Relaxed surfaces of CuFeS2 (I-42d)

Miller indices refer to the conventional cell with roughly a = 5.3 Å, c = 10.4 Å. A slab's termination, or an adsorbate's site, needn't be the most stable one. Unless it was free, the lattice is the bulk crystal's, which may come from another functional.

A (100) slab with CO added as an adsorbate (CCu6Fe6OS12, net moment 0.9 μB), relaxed in r2SCAN with the first 14 atoms held:
26
Lattice="5.2625 0 0 0 10.3982 0 0 0 22.0337" pbc="T T F"
S 4.211 4.017 7.027
S 1.119 1.115 7.122
S 1.372 6.448 7.094
Cu 2.684 2.559 7.245
S 3.85 9.097 7.187
Cu 2.624 5.011 8.307
Fe 2.595 7.73 8.346
Cu 5.212 7.66 8.284
Fe 2.617 0.067 8.417
Fe 0.01 2.606 8.364
S 3.933 1.374 9.777
S 1.261 3.891 9.771
S 3.933 6.407 9.766
S 1.332 9.09 9.771
Fe 2.636 7.724 11.097
Fe 2.584 0.053 11.244
Cu 2.557 2.733 11.221
Fe 0.013 5.166 11.167
Cu 5.202 0.116 11.254
S 1.26 6.546 12.376
S 3.873 9.057 12.356
S 1.331 1.337 12.473
S 4.004 3.917 12.452
Cu 3.125 5.734 13.333
C 3.758 6.56 14.839
O 4.18 7.033 15.777

A (100) slab with CO added as an adsorbate (CCu6Fe6OS12, net moment 2 μB), relaxed in HSE06+D4 with the first 14 atoms held:
26
Lattice="5.2625 0 0 0 10.3982 0 0 0 22.0337" pbc="T T F"
S 4.211 4.017 7.027
S 1.119 1.115 7.122
S 1.372 6.448 7.094
Cu 2.684 2.559 7.245
S 3.85 9.097 7.187
Cu 2.624 5.011 8.307
Fe 2.595 7.73 8.346
Cu 5.212 7.66 8.284
Fe 2.617 0.067 8.417
Fe 0.01 2.606 8.364
S 3.933 1.374 9.777
S 1.261 3.891 9.771
S 3.933 6.407 9.766
S 1.332 9.09 9.771
Fe 2.629 7.694 11.124
Cu 5.224 0.076 11.209
Cu 2.555 2.761 11.232
Fe 0.011 5.162 11.218
Fe 2.586 0.104 11.419
S 1.207 6.588 12.442
S 3.89 9.034 12.409
S 1.263 1.381 12.521
S 4.027 3.912 12.492
Cu 3.043 5.679 13.415
C 3.716 6.458 14.97
O 4.187 6.893 15.893
